Relaxed structures: Cmcm TiSi2(010) on P63/mcm Ta5N6(10-10)

9 cells of TiSi2(010) on 2 of Ta5N6(10-10), with [100] along [1-210]; the film is strained by −2.1% and −2.7% in the plane and +1.4% along its normal. The learned potential PET-MAD placed the film on the substrate, for up to three pairs of terminations. DFT then relaxed up to 6 Å on each side of the interface, with the rest of the substrate held and the rest of the film rigid, and the same atoms of each slab alone.

The interface (72 N, 72 Si, 60 Ta and 36 Ti atoms), relaxed in r2SCAN+rVV10:
240
Lattice="10.3499 0 0 0 10.404 0 0 0 40.32" pbc="T T F"
N 0.755 1.296 7.359
N 5.93 1.296 7.359
Ta 4.464 2.599 7.405
Ta 9.639 2.599 7.405
N 0.753 3.904 7.363
N 5.928 3.904 7.363
N 4.422 6.496 7.365
N 9.597 6.496 7.365
Ta 0.707 7.8 7.411
Ta 5.882 7.8 7.411
N 4.42 9.104 7.367
N 9.595 9.104 7.367
Ta 0.002 0.002 8.593
Ta 5.177 0.002 8.593
Ta 5.173 5.198 8.597
Ta 10.348 5.198 8.597
N 3.481 1.267 8.749
N 8.656 1.267 8.749
Ta 1.764 2.6 8.725
Ta 6.939 2.6 8.725
Ta 3.412 7.803 8.728
Ta 8.587 7.803 8.728
N 3.478 3.93 8.75
N 8.653 3.93 8.75
N 1.696 6.47 8.751
N 6.871 6.47 8.751
N 1.696 9.133 8.753
N 6.871 9.133 8.753
N 0.917 1.269 10.243
N 6.092 1.269 10.243
N 0.918 3.928 10.241
N 6.093 3.928 10.241
N 4.258 6.473 10.243
N 9.433 6.473 10.243
N 4.255 9.13 10.241
N 9.43 9.13 10.241
Ta 2.588 0.004 10.264
Ta 7.763 0.004 10.264
Ta 4.379 2.598 10.33
Ta 9.554 2.598 10.33
Ta 2.589 5.204 10.262
Ta 7.764 5.204 10.262
Ta 0.797 7.801 10.332
Ta 5.972 7.801 10.332
N 3.441 1.254 11.759
N 8.616 1.254 11.759
Ta 1.708 2.6 11.762
Ta 6.883 2.6 11.762
N 3.442 3.945 11.756
N 8.617 3.945 11.756
N 1.736 6.459 11.757
N 6.911 6.459 11.757
Ta 3.468 7.803 11.764
Ta 8.643 7.803 11.764
N 1.734 9.145 11.756
N 6.909 9.145 11.756
Ta 4.337 2.601 13.21
Ta 9.512 2.601 13.21
Ta 0.838 7.803 13.21
Ta 6.013 7.803 13.21
Ta 2.587 0 13.253
Ta 7.762 0 13.253
N 0.881 1.263 13.285
N 6.056 1.263 13.285
N 0.881 3.939 13.285
N 6.056 3.939 13.285
Ta 2.587 5.202 13.253
Ta 7.762 5.202 13.253
N 4.294 6.465 13.285
N 9.469 6.465 13.285
N 4.294 9.141 13.285
N 9.469 9.141 13.285
N 3.476 1.244 14.705
N 8.648 1.247 14.69
N 3.476 3.958 14.705
N 8.647 3.955 14.69
N 1.71 6.459 14.711
N 6.879 6.459 14.738
N 1.71 9.146 14.712
N 6.879 9.147 14.738
Ta 1.757 2.601 14.754
Ta 6.925 2.601 14.757
Ta 5.178 5.21 14.816
Ta 10.346 5.209 14.762
Ta 3.436 7.803 14.812
Ta 8.6 7.803 14.819
Ta 5.178 10.395 14.816
Ta 10.346 10.397 14.762
N 5.998 1.246 16.22
N 0.85 1.26 16.192
Ta 4.266 2.601 16.203
Ta 9.452 2.601 16.17
N 0.85 3.941 16.192
N 5.998 3.955 16.221
Ta 0.924 7.803 16.242
N 4.364 6.466 16.292
N 9.527 6.474 16.261
Ta 6.098 7.803 16.314
N 4.364 9.139 16.292
N 9.528 9.132 16.261
Ta 1.744 2.601 17.625
Ta 6.957 2.601 17.609
N 8.651 1.243 17.676
N 3.467 1.264 17.734
N 3.467 3.937 17.734
N 8.651 3.958 17.676
Ta 0.067 5.208 17.72
Ta 0.067 10.397 17.72
N 1.76 6.446 17.795
Ta 3.401 7.803 17.772
Ta 8.6 7.802 17.794
N 1.76 9.159 17.795
Ta 5.157 5.229 17.88
N 6.88 6.498 17.901
N 6.88 9.107 17.901
Ta 5.156 10.376 17.881
N 0.821 1.315 19.091
N 6.116 1.274 19.122
Ta 4.448 2.6 19.096
Ta 9.435 2.601 19.093
N 0.821 3.887 19.091
N 6.116 3.927 19.122
N 9.565 6.402 19.241
Ta 0.789 7.803 19.192
N 9.564 9.203 19.242
Ta 7.849 0.004 19.258
Ta 7.849 5.197 19.259
N 4.231 6.366 19.345
N 4.231 9.239 19.345
Ta 2.565 0.204 19.356
Ta 2.564 4.998 19.355
Ta 5.848 7.802 19.444
Ti 6.787 2.6 20.625
Ti 1.061 2.6 20.729
Ti 0.033 6.008 21.291
Ti 0.033 9.595 21.292
Si 8.916 1.274 21.404
Si 8.916 3.925 21.404
Ti 3.878 6.227 21.434
Ti 3.877 9.376 21.434
Ti 3.712 2.599 21.581
Si 1.853 7.801 21.623
Ti 7.216 5.984 21.756
Ti 7.216 9.618 21.756
Si 2.095 0.691 21.959
Si 2.096 4.508 21.958
Si 5.458 0.889 22.133
Si 5.457 4.309 22.133
Si 5.604 7.801 22.111
Si 8.875 7.801 22.19
Si 1.976 2.599 23.435
Si 8.898 2.599 23.425
Si 1.968 6.195 23.489
Si 1.967 9.407 23.489
Si 8.938 5.933 23.581
Si 8.938 9.669 23.581
Si 5.455 6.071 23.717
Si 5.455 9.531 23.717
Si 5.415 2.599 23.755
Ti 3.686 0.834 24.269
Ti 0.317 0.884 24.278
Ti 0.317 4.314 24.278
Ti 3.686 4.364 24.269
Ti 0.225 7.801 24.311
Ti 3.74 7.801 24.341
Ti 7.223 7.801 24.33
Ti 7.172 0.913 24.352
Ti 7.172 4.285 24.351
Si 1.993 0.865 26.29
Si 5.445 0.866 26.312
Si 8.916 0.876 26.299
Si 0.278 2.599 26.288
Si 3.715 2.599 26.285
Si 7.186 2.599 26.323
Si 1.993 4.333 26.29
Si 5.445 4.332 26.312
Si 8.916 4.322 26.299
Si 0.277 6.062 26.288
Si 3.716 6.071 26.302
Si 7.188 6.061 26.305
Si 1.991 7.801 26.307
Si 5.453 7.801 26.325
Si 8.91 7.801 26.318
Si 0.277 9.54 26.288
Si 3.716 9.53 26.302
Si 7.188 9.541 26.305
Ti 2.001 2.599 28.308
Ti 5.451 2.599 28.308
Ti 8.901 2.599 28.308
Ti 2.001 6.067 28.308
Ti 5.451 6.067 28.308
Ti 8.901 6.067 28.308
Ti 2.001 9.535 28.308
Ti 5.451 9.535 28.308
Ti 8.901 9.535 28.308
Si 0.275 0.865 28.954
Si 3.725 0.865 28.954
Si 7.175 0.865 28.954
Si 0.275 4.333 28.954
Si 3.725 4.333 28.954
Si 7.175 4.333 28.954
Si 0.275 7.801 28.954
Si 3.725 7.801 28.954
Si 7.175 7.801 28.954
Si 0.273 2.599 30.589
Si 3.723 2.599 30.589
Si 7.173 2.599 30.589
Si 0.273 6.067 30.589
Si 3.723 6.067 30.589
Si 7.173 6.067 30.589
Si 0.273 9.535 30.589
Si 3.723 9.535 30.589
Si 7.173 9.535 30.589
Ti 1.999 0.865 31.111
Ti 5.449 0.865 31.111
Ti 8.899 0.865 31.111
Ti 1.999 4.333 31.111
Ti 5.449 4.333 31.111
Ti 8.899 4.333 31.111
Ti 1.999 7.801 31.111
Ti 5.449 7.801 31.111
Ti 8.899 7.801 31.111
Si 0.272 0.865 33.164
Si 3.722 0.865 33.164
Si 7.172 0.865 33.164
Si 1.999 2.603 33.158
Si 5.449 2.603 33.158
Si 8.899 2.603 33.158
Si 0.272 4.333 33.164
Si 3.722 4.333 33.164
Si 7.172 4.333 33.164
Si 1.999 6.071 33.158
Si 5.449 6.071 33.158
Si 8.899 6.071 33.158
Si 0.272 7.801 33.164
Si 3.722 7.801 33.164
Si 7.172 7.801 33.164
Si 1.999 9.539 33.158
Si 5.449 9.539 33.158
Si 8.899 9.539 33.158

The strained slab of Cmcm TiSi2(010) alone (72 Si and 36 Ti atoms), relaxed in r2SCAN+rVV10:
108
Lattice="10.3499 0 0 0 10.404 0 0 0 25.6" pbc="T T F"
Ti 0.308 2.597 6.995
Ti 3.758 2.597 6.995
Ti 7.208 2.597 6.995
Ti 0.308 6.065 6.995
Ti 3.758 6.065 6.995
Ti 7.208 6.065 6.995
Ti 0.308 9.533 6.995
Ti 3.758 9.533 6.995
Ti 7.208 9.533 6.995
Si 2.033 0.863 7.161
Si 5.483 0.863 7.161
Si 8.933 0.863 7.161
Si 2.033 4.331 7.161
Si 5.483 4.331 7.161
Si 8.933 4.331 7.161
Si 2.033 7.799 7.161
Si 5.483 7.799 7.161
Si 8.933 7.799 7.161
Si 2.033 2.597 8.935
Si 5.483 2.597 8.935
Si 8.933 2.597 8.935
Si 2.033 6.065 8.935
Si 5.483 6.065 8.935
Si 8.933 6.065 8.935
Si 2.033 9.533 8.935
Si 5.483 9.533 8.935
Si 8.933 9.533 8.935
Ti 0.308 0.863 9.684
Ti 3.758 0.863 9.684
Ti 7.208 0.863 9.684
Ti 0.308 4.331 9.684
Ti 3.758 4.331 9.684
Ti 7.208 4.331 9.684
Ti 0.308 7.799 9.684
Ti 3.758 7.799 9.684
Ti 7.208 7.799 9.684
Si 2.033 0.862 11.683
Si 5.483 0.862 11.683
Si 8.933 0.862 11.683
Si 0.308 2.597 11.669
Si 3.758 2.597 11.669
Si 7.208 2.597 11.669
Si 2.033 4.33 11.683
Si 5.483 4.33 11.683
Si 8.933 4.33 11.683
Si 0.308 6.065 11.669
Si 3.758 6.065 11.669
Si 7.208 6.065 11.669
Si 2.033 7.798 11.683
Si 5.483 7.798 11.683
Si 8.933 7.798 11.683
Si 0.308 9.533 11.669
Si 3.758 9.533 11.669
Si 7.208 9.533 11.669
Ti 2.033 2.596 13.685
Ti 5.483 2.596 13.685
Ti 8.933 2.596 13.685
Ti 2.033 6.064 13.685
Ti 5.483 6.064 13.685
Ti 8.933 6.064 13.685
Ti 2.033 9.531 13.685
Ti 5.483 9.531 13.685
Ti 8.933 9.531 13.685
Si 0.307 0.862 14.331
Si 3.757 0.862 14.331
Si 7.207 0.862 14.331
Si 0.307 4.33 14.331
Si 3.757 4.33 14.331
Si 7.207 4.33 14.331
Si 0.307 7.798 14.331
Si 3.757 7.798 14.331
Si 7.207 7.798 14.331
Si 0.305 2.595 15.966
Si 3.755 2.595 15.966
Si 7.205 2.595 15.966
Si 0.305 6.063 15.966
Si 3.755 6.063 15.966
Si 7.205 6.063 15.966
Si 0.305 9.531 15.966
Si 3.755 9.531 15.966
Si 7.205 9.531 15.966
Ti 2.031 0.862 16.488
Ti 5.481 0.862 16.488
Ti 8.931 0.862 16.488
Ti 2.031 4.33 16.488
Ti 5.481 4.33 16.488
Ti 8.931 4.33 16.488
Ti 2.031 7.798 16.488
Ti 5.481 7.798 16.488
Ti 8.931 7.798 16.488
Si 0.304 0.862 18.541
Si 3.754 0.862 18.541
Si 7.204 0.862 18.541
Si 2.031 2.599 18.535
Si 5.481 2.599 18.535
Si 8.931 2.599 18.535
Si 0.304 4.33 18.541
Si 3.754 4.33 18.541
Si 7.204 4.33 18.541
Si 2.031 6.067 18.535
Si 5.481 6.067 18.535
Si 8.931 6.067 18.535
Si 0.304 7.798 18.541
Si 3.754 7.798 18.541
Si 7.204 7.798 18.541
Si 2.031 9.535 18.535
Si 5.481 9.535 18.535
Si 8.931 9.535 18.535

The interface (72 N, 72 Si, 60 Ta and 36 Ti atoms), relaxed in r2SCAN+rVV10:
240
Lattice="10.3499 0 0 0 10.404 0 0 0 40.32" pbc="T T F"
N 0.755 1.296 7.169
N 5.93 1.296 7.169
Ta 4.464 2.599 7.216
Ta 9.639 2.599 7.216
N 0.753 3.904 7.174
N 5.928 3.904 7.174
N 4.422 6.496 7.176
N 9.597 6.496 7.176
Ta 0.707 7.8 7.222
Ta 5.882 7.8 7.222
N 4.42 9.104 7.177
N 9.595 9.104 7.177
Ta 0.002 0.002 8.403
Ta 5.177 0.002 8.403
Ta 5.173 5.198 8.407
Ta 10.348 5.198 8.407
Ta 1.764 2.6 8.536
Ta 6.939 2.6 8.536
Ta 3.412 7.803 8.539
Ta 8.587 7.803 8.539
N 3.481 1.267 8.559
N 8.656 1.267 8.559
N 3.478 3.93 8.561
N 8.653 3.93 8.561
N 1.696 6.47 8.561
N 6.871 6.47 8.561
N 1.696 9.133 8.563
N 6.871 9.133 8.563
Ta 2.588 0.004 10.075
Ta 7.763 0.004 10.075
N 0.917 1.269 10.053
N 6.092 1.269 10.053
Ta 4.379 2.598 10.141
Ta 9.554 2.598 10.141
N 0.918 3.928 10.052
N 6.093 3.928 10.052
Ta 2.589 5.204 10.072
Ta 7.764 5.204 10.072
N 4.258 6.473 10.054
N 9.433 6.473 10.054
Ta 0.797 7.801 10.143
Ta 5.972 7.801 10.143
N 4.255 9.13 10.052
N 9.43 9.13 10.052
N 3.441 1.254 11.569
N 8.616 1.254 11.569
Ta 1.708 2.6 11.573
Ta 6.883 2.6 11.573
N 3.442 3.945 11.567
N 8.617 3.945 11.567
N 1.736 6.459 11.568
N 6.911 6.459 11.568
Ta 3.468 7.803 11.575
Ta 8.643 7.803 11.575
N 1.734 9.145 11.567
N 6.909 9.145 11.567
Ta 4.337 2.601 13.021
Ta 9.512 2.601 13.021
Ta 0.838 7.803 13.021
Ta 6.013 7.803 13.021
Ta 2.587 0 13.064
Ta 7.762 0 13.064
N 0.881 1.263 13.096
N 6.056 1.263 13.096
N 0.881 3.939 13.096
N 6.056 3.939 13.096
Ta 2.587 5.202 13.064
Ta 7.762 5.202 13.064
N 4.294 6.465 13.096
N 9.469 6.465 13.096
N 4.294 9.141 13.096
N 9.469 9.141 13.096
N 8.643 1.25 14.523
N 3.478 1.255 14.53
N 3.478 3.951 14.527
N 8.644 3.953 14.516
N 1.704 6.453 14.525
N 6.872 6.457 14.527
N 1.7 9.152 14.525
N 6.877 9.154 14.522
Ta 0.008 0.025 14.607
Ta 1.763 2.602 14.582
Ta 6.918 2.599 14.603
Ta 5.18 5.199 14.608
Ta 10.345 5.219 14.611
Ta 3.428 7.799 14.61
Ta 8.591 7.807 14.583
Ta 5.165 10.386 14.602
N 0.867 1.273 16.027
Ta 9.44 2.613 16.029
N 6.041 3.923 16.045
N 0.803 3.955 16.017
N 9.484 6.468 16.025
Ta 0.906 7.798 16.05
N 9.554 9.155 16.029
N 5.973 1.257 16.066
Ta 4.27 2.603 16.062
N 4.363 6.45 16.078
Ta 6.076 7.809 16.053
N 4.311 9.133 16.062
N 8.621 1.29 17.523
Ta 1.782 2.632 17.473
Ta 6.939 2.59 17.54
Ta 3.401 7.741 17.541
Ta 8.567 7.85 17.48
N 6.912 9.185 17.54
Ta 10.322 0.093 17.61
N 3.461 3.944 17.601
N 8.642 3.915 17.627
Ta 5.186 5.087 17.579
Ta 10.332 5.32 17.62
N 1.739 6.453 17.564
N 1.668 9.059 17.637
Ta 5.167 10.347 17.606
N 3.488 1.306 17.725
N 6.847 6.52 17.694
N 0.859 3.966 18.748
N 9.475 9.207 18.801
N 5.996 1.198 18.952
N 1.005 1.324 19.008
Ta 9.602 2.568 19.006
N 4.367 6.359 18.962
N 9.315 6.534 19.026
N 4.255 9.103 19.049
Ta 7.765 0.119 19.09
N 6.09 3.945 19.146
Ta 2.522 5.19 19.135
Ta 7.787 5.163 19.121
Ta 0.688 7.683 19.057
Ta 5.982 7.941 19.062
Ta 2.541 10.286 19.077
Ta 4.452 2.681 19.151
Si 4.413 5.887 20.77
Si 1.037 1.953 20.863
Si 7.876 2.16 20.875
Si 4.302 9.031 20.939
Si 7.707 8.902 20.965
Si 0.907 5.637 21.06
Si 0.971 9.171 21.126
Si 4.383 2.149 21.672
Ti 2.662 3.902 21.716
Ti 6.078 3.902 21.677
Si 7.845 5.571 21.666
Ti 6.092 0.396 21.76
Ti 9.494 0.383 21.823
Ti 9.577 3.817 21.804
Ti 2.699 0.381 21.896
Ti 6.093 7.302 21.912
Ti 9.553 7.335 21.863
Ti 2.584 7.354 21.865
Si 0.91 0.4 23.802
Si 4.4 0.376 23.837
Si 7.819 0.396 23.764
Si 2.633 2.15 23.81
Si 6.112 2.141 23.768
Si 9.545 2.122 23.769
Si 7.827 3.85 23.756
Si 0.927 3.866 23.769
Si 4.374 3.896 23.76
Si 2.643 5.603 23.776
Si 6.077 5.592 23.828
Si 9.567 5.593 23.824
Si 0.923 7.343 23.81
Si 4.353 7.335 23.825
Si 2.656 9.062 23.837
Si 6.097 9.07 23.803
Si 9.545 9.073 23.813
Si 7.828 7.345 23.851
Ti 0.916 2.141 25.821
Ti 4.375 2.147 25.779
Ti 7.818 2.132 25.816
Ti 0.929 5.593 25.83
Ti 4.364 5.598 25.841
Ti 7.82 5.584 25.804
Ti 0.919 9.074 25.84
Ti 7.819 9.079 25.837
Ti 4.375 9.068 25.86
Si 2.646 0.4 26.444
Si 6.096 0.4 26.444
Si 9.546 0.4 26.444
Si 2.646 3.868 26.444
Si 6.096 3.868 26.444
Si 9.546 3.868 26.444
Si 2.646 7.336 26.444
Si 6.096 7.336 26.444
Si 9.546 7.336 26.444
Si 2.646 2.134 28.052
Si 6.096 2.134 28.052
Si 9.546 2.134 28.052
Si 2.646 5.602 28.052
Si 6.096 5.602 28.052
Si 9.546 5.602 28.052
Si 2.646 9.07 28.052
Si 6.096 9.07 28.052
Si 9.546 9.07 28.052
Ti 0.921 0.401 28.639
Ti 4.371 0.401 28.639
Ti 7.821 0.401 28.639
Ti 0.921 3.869 28.639
Ti 4.371 3.869 28.639
Ti 7.821 3.869 28.639
Ti 0.921 7.337 28.639
Ti 4.371 7.337 28.639
Ti 7.821 7.337 28.639
Si 0.922 2.135 30.647
Si 4.372 2.135 30.647
Si 7.822 2.135 30.647
Si 0.922 5.603 30.647
Si 4.372 5.603 30.647
Si 7.822 5.603 30.647
Si 0.922 9.071 30.647
Si 4.372 9.071 30.647
Si 7.822 9.071 30.647
Si 2.647 0.402 30.661
Si 6.097 0.402 30.661
Si 9.547 0.402 30.661
Si 2.647 3.87 30.661
Si 6.097 3.87 30.661
Si 9.547 3.87 30.661
Si 2.647 7.338 30.661
Si 6.097 7.338 30.661
Si 9.547 7.338 30.661
Ti 2.646 2.133 32.624
Ti 6.096 2.133 32.624
Ti 9.546 2.133 32.624
Ti 2.646 5.601 32.624
Ti 6.096 5.601 32.624
Ti 9.546 5.601 32.624
Ti 2.646 9.069 32.624
Ti 6.096 9.069 32.624
Ti 9.546 9.069 32.624
Si 0.921 0.399 33.274
Si 4.371 0.399 33.274
Si 7.821 0.399 33.274
Si 0.921 3.867 33.274
Si 4.371 3.867 33.274
Si 7.821 3.867 33.274
Si 0.921 7.335 33.274
Si 4.371 7.335 33.274
Si 7.821 7.335 33.274

The strained slab of Cmcm TiSi2(010) alone (72 Si and 36 Ti atoms), relaxed in r2SCAN+rVV10:
108
Lattice="10.3499 0 0 0 10.404 0 0 0 25.6" pbc="T T F"
Si 0.908 2.183 6.842
Si 4.358 2.183 6.842
Si 7.808 2.183 6.842
Si 0.908 5.652 6.842
Si 4.358 5.651 6.842
Si 7.808 5.651 6.842
Si 0.908 9.119 6.842
Si 4.358 9.12 6.842
Si 7.808 9.12 6.842
Ti 2.633 0.45 7.389
Ti 6.083 0.449 7.389
Ti 9.533 0.45 7.389
Ti 2.633 3.917 7.389
Ti 6.083 3.917 7.389
Ti 9.533 3.917 7.389
Ti 2.633 7.385 7.389
Ti 6.083 7.385 7.388
Ti 9.533 7.385 7.389
Si 0.908 0.45 9.364
Si 4.358 0.449 9.364
Si 7.808 0.449 9.364
Si 2.633 2.183 9.37
Si 6.083 2.183 9.37
Si 9.533 2.183 9.37
Si 0.908 3.917 9.364
Si 4.358 3.918 9.364
Si 7.808 3.918 9.364
Si 2.633 5.652 9.37
Si 6.083 5.652 9.37
Si 9.533 5.651 9.37
Si 0.908 7.386 9.364
Si 4.358 7.386 9.364
Si 7.807 7.385 9.364
Si 2.633 9.12 9.37
Si 6.083 9.119 9.37
Si 9.533 9.12 9.37
Ti 0.908 2.183 11.378
Ti 4.358 2.183 11.378
Ti 7.808 2.183 11.378
Ti 0.908 5.651 11.378
Ti 4.358 5.651 11.378
Ti 7.808 5.651 11.378
Ti 0.908 9.119 11.378
Ti 4.358 9.119 11.378
Ti 7.808 9.119 11.378
Si 2.633 0.449 12.003
Si 6.083 0.449 12.003
Si 9.533 0.449 12.003
Si 2.633 3.917 12.003
Si 6.083 3.917 12.003
Si 9.533 3.917 12.003
Si 2.633 7.385 12.003
Si 6.083 7.385 12.003
Si 9.533 7.385 12.003
Si 2.633 2.183 13.611
Si 6.083 2.183 13.611
Si 9.533 2.183 13.611
Si 2.633 5.652 13.611
Si 6.083 5.652 13.611
Si 9.533 5.652 13.611
Si 2.633 9.12 13.611
Si 6.083 9.12 13.611
Si 9.533 9.12 13.611
Ti 0.908 0.45 14.198
Ti 4.358 0.45 14.198
Ti 7.808 0.45 14.198
Ti 0.908 3.918 14.198
Ti 4.358 3.918 14.198
Ti 7.808 3.918 14.198
Ti 0.908 7.386 14.198
Ti 4.358 7.386 14.198
Ti 7.808 7.386 14.198
Si 2.635 0.451 16.219
Si 6.085 0.451 16.219
Si 9.534 0.451 16.219
Si 0.909 2.185 16.206
Si 4.359 2.185 16.206
Si 7.809 2.185 16.206
Si 2.635 3.919 16.219
Si 6.085 3.919 16.219
Si 9.534 3.919 16.219
Si 0.909 5.653 16.206
Si 4.359 5.653 16.206
Si 7.809 5.653 16.206
Si 2.635 7.387 16.219
Si 6.085 7.387 16.219
Si 9.534 7.387 16.219
Si 0.909 9.121 16.206
Si 4.359 9.121 16.206
Si 7.809 9.121 16.206
Ti 2.633 2.183 18.183
Ti 6.083 2.183 18.183
Ti 9.533 2.183 18.183
Ti 2.633 5.651 18.183
Ti 6.083 5.651 18.183
Ti 9.533 5.651 18.183
Ti 2.633 9.119 18.183
Ti 6.083 9.119 18.183
Ti 9.533 9.119 18.183
Si 0.908 0.448 18.833
Si 4.358 0.448 18.833
Si 7.808 0.448 18.833
Si 0.908 3.916 18.833
Si 4.358 3.916 18.833
Si 7.808 3.916 18.833
Si 0.908 7.384 18.833
Si 4.358 7.384 18.833
Si 7.808 7.384 18.833

The interface (72 N, 72 Si, 60 Ta and 36 Ti atoms), relaxed in r2SCAN+rVV10:
240
Lattice="10.3499 0 0 0 10.404 0 0 0 40.32" pbc="T T F"
N 3.532 1.222 7.447
N 8.707 1.222 7.447
N 3.536 3.979 7.445
N 8.711 3.979 7.445
N 1.65 6.424 7.45
N 6.825 6.424 7.45
N 1.645 9.18 7.448
N 6.82 9.18 7.448
Ta 2.013 2.604 7.547
Ta 7.188 2.604 7.547
Ta 3.166 7.8 7.549
Ta 8.34 7.8 7.549
Ta 0.002 0.001 7.617
Ta 5.177 0.001 7.617
Ta 0.005 5.198 7.609
Ta 5.181 5.198 7.609
N 0.881 1.255 8.913
N 6.056 1.255 8.913
Ta 4.394 2.602 8.948
Ta 9.569 2.602 8.948
N 0.877 3.95 8.922
N 6.052 3.95 8.922
Ta 2.592 5.195 8.928
Ta 7.767 5.195 8.928
N 4.299 6.455 8.914
N 9.474 6.455 8.914
Ta 0.782 7.803 8.949
Ta 5.957 7.803 8.949
N 4.298 9.146 8.918
N 9.473 9.146 8.918
Ta 2.593 10.402 8.93
Ta 7.768 10.402 8.93
N 3.427 1.274 10.457
N 8.602 1.274 10.457
Ta 1.699 2.6 10.462
Ta 6.874 2.6 10.462
N 3.428 3.926 10.458
N 8.603 3.926 10.458
N 1.753 6.478 10.458
N 6.928 6.478 10.458
Ta 3.479 7.8 10.466
Ta 8.654 7.8 10.466
N 1.751 9.126 10.458
N 6.926 9.126 10.458
Ta 2.588 0.001 11.924
Ta 7.763 0.001 11.924
Ta 4.342 2.6 11.891
Ta 9.517 2.6 11.891
Ta 2.583 5.202 11.925
Ta 7.758 5.202 11.925
Ta 0.834 7.804 11.891
Ta 6.009 7.804 11.891
N 0.884 1.262 11.963
N 6.059 1.262 11.963
N 0.882 3.938 11.962
N 6.057 3.938 11.962
N 4.293 6.462 11.967
N 9.468 6.462 11.967
N 4.293 9.142 11.964
N 9.468 9.142 11.964
Ta 0 0 13.429
Ta 5.175 0 13.429
N 3.469 1.263 13.397
N 8.643 1.263 13.397
N 3.469 3.939 13.397
N 8.643 3.939 13.397
Ta 0 5.202 13.429
Ta 5.175 5.202 13.429
N 1.706 6.465 13.397
N 6.881 6.465 13.397
N 1.706 9.141 13.397
N 6.881 9.141 13.397
Ta 1.75 2.601 13.471
Ta 6.925 2.601 13.471
Ta 3.425 7.803 13.471
Ta 8.6 7.803 13.471
N 0.828 1.244 14.902
N 5.978 1.247 14.922
Ta 4.268 2.6 14.923
Ta 9.45 2.6 14.888
N 0.828 3.957 14.902
N 5.978 3.954 14.922
N 4.34 6.456 14.93
N 9.527 6.462 14.917
Ta 0.901 7.803 14.934
Ta 6.07 7.803 14.935
N 4.341 9.149 14.929
N 9.527 9.144 14.917
Ta 1.771 2.6 16.337
Ta 6.916 2.6 16.329
N 8.639 1.245 16.367
N 8.639 3.956 16.367
Ta 0.002 5.222 16.449
Ta 3.392 7.803 16.382
Ta 8.576 7.802 16.372
Ta 0.002 10.383 16.45
N 3.493 1.274 16.474
N 3.493 3.926 16.474
Ta 5.16 5.22 16.479
N 1.68 6.474 16.502
N 6.84 6.485 16.477
N 1.68 9.13 16.502
N 6.84 9.12 16.477
Ta 5.16 10.385 16.479
N 0.903 1.245 17.826
Ta 9.553 2.601 17.787
N 0.903 3.956 17.826
N 6.038 1.246 17.874
N 6.038 3.955 17.874
N 9.451 6.444 17.885
N 4.275 6.473 17.904
N 4.275 9.131 17.905
N 9.452 9.16 17.885
Ta 7.773 0.031 18.004
Ta 4.334 2.6 17.998
Ta 7.773 5.17 18.004
Ta 0.781 7.802 18.047
Ta 5.97 7.802 18.012
Ta 2.608 0.012 18.057
Ta 2.608 5.188 18.057
N 8.623 1.322 19.19
N 8.622 3.878 19.19
Ta 1.638 2.6 19.302
Ta 6.942 2.601 19.266
N 6.977 6.424 19.365
Ta 3.31 7.802 19.398
Ta 8.557 7.802 19.353
N 6.978 9.181 19.365
N 3.371 1.279 19.46
N 3.371 3.921 19.46
N 1.697 6.343 19.451
N 1.698 9.261 19.451
Ti 9.42 2.599 20.503
Ti 3.199 5.411 20.959
Ti 3.197 10.192 20.958
Ti 3.656 2.599 21.147
Ti 0.441 6.326 21.054
Ti 0.441 9.277 21.055
Ti 7.019 6.144 21.34
Ti 7.019 9.459 21.341
Si 4.853 7.801 21.494
Si 1.173 1.313 21.676
Si 1.174 3.886 21.676
Si 5.335 0.866 21.948
Ti 7.103 2.598 21.895
Si 5.336 4.331 21.948
Si 8.826 7.801 21.909
Si 2.303 7.801 21.979
Si 8.861 0.776 22.131
Si 8.86 4.422 22.131
Si 1.927 5.91 23.255
Si 1.927 9.692 23.255
Si 5.274 6.184 23.369
Si 5.274 9.417 23.369
Si 1.889 2.599 23.543
Si 5.3 2.599 23.624
Si 8.82 6.135 23.646
Si 8.82 9.466 23.646
Si 8.835 2.599 23.736
Ti 0.286 7.801 24.115
Ti 7.033 0.81 24.226
Ti 3.633 0.852 24.243
Ti 3.633 4.345 24.243
Ti 7.033 4.387 24.226
Ti 3.582 7.8 24.233
Ti 7.072 7.801 24.245
Ti 0.192 0.84 24.256
Ti 0.192 4.358 24.256
Si 1.903 0.858 26.224
Si 5.329 0.851 26.227
Si 8.794 0.862 26.229
Si 0.188 2.599 26.248
Si 3.613 2.599 26.234
Si 7.064 2.598 26.215
Si 1.903 4.34 26.224
Si 5.329 4.346 26.227
Si 8.794 4.335 26.229
Si 0.186 6.076 26.207
Si 3.616 6.072 26.216
Si 7.059 6.069 26.215
Si 1.9 7.8 26.21
Si 5.337 7.801 26.212
Si 8.799 7.801 26.203
Si 0.186 9.525 26.207
Si 3.616 9.529 26.216
Si 7.059 9.531 26.215
Ti 1.895 2.599 28.226
Ti 5.345 2.599 28.226
Ti 8.795 2.599 28.226
Ti 1.895 6.067 28.226
Ti 5.345 6.067 28.226
Ti 8.795 6.067 28.226
Ti 1.895 9.535 28.226
Ti 5.345 9.535 28.226
Ti 8.795 9.535 28.226
Si 0.169 0.865 28.871
Si 3.619 0.865 28.871
Si 7.069 0.865 28.871
Si 0.169 4.332 28.871
Si 3.619 4.332 28.871
Si 7.069 4.332 28.871
Si 0.169 7.8 28.871
Si 3.619 7.8 28.871
Si 7.069 7.8 28.871
Si 0.167 2.598 30.506
Si 3.616 2.598 30.506
Si 7.066 2.598 30.506
Si 0.167 6.066 30.506
Si 3.616 6.066 30.506
Si 7.066 6.066 30.506
Si 0.167 9.534 30.506
Si 3.616 9.534 30.506
Si 7.066 9.534 30.506
Ti 1.892 0.865 31.028
Ti 5.342 0.865 31.028
Ti 8.792 0.865 31.028
Ti 1.892 4.332 31.028
Ti 5.342 4.332 31.028
Ti 8.792 4.332 31.028
Ti 1.892 7.801 31.028
Ti 5.342 7.801 31.028
Ti 8.792 7.801 31.028
Si 0.166 0.865 33.081
Si 3.616 0.865 33.081
Si 7.066 0.865 33.081
Si 1.893 2.602 33.076
Si 5.343 2.602 33.076
Si 8.793 2.602 33.076
Si 0.166 4.333 33.081
Si 3.616 4.333 33.081
Si 7.066 4.333 33.081
Si 1.893 6.07 33.076
Si 5.343 6.07 33.076
Si 8.793 6.07 33.076
Si 0.166 7.801 33.081
Si 3.616 7.801 33.081
Si 7.066 7.801 33.081
Si 1.893 9.538 33.076
Si 5.343 9.538 33.076
Si 8.793 9.538 33.076
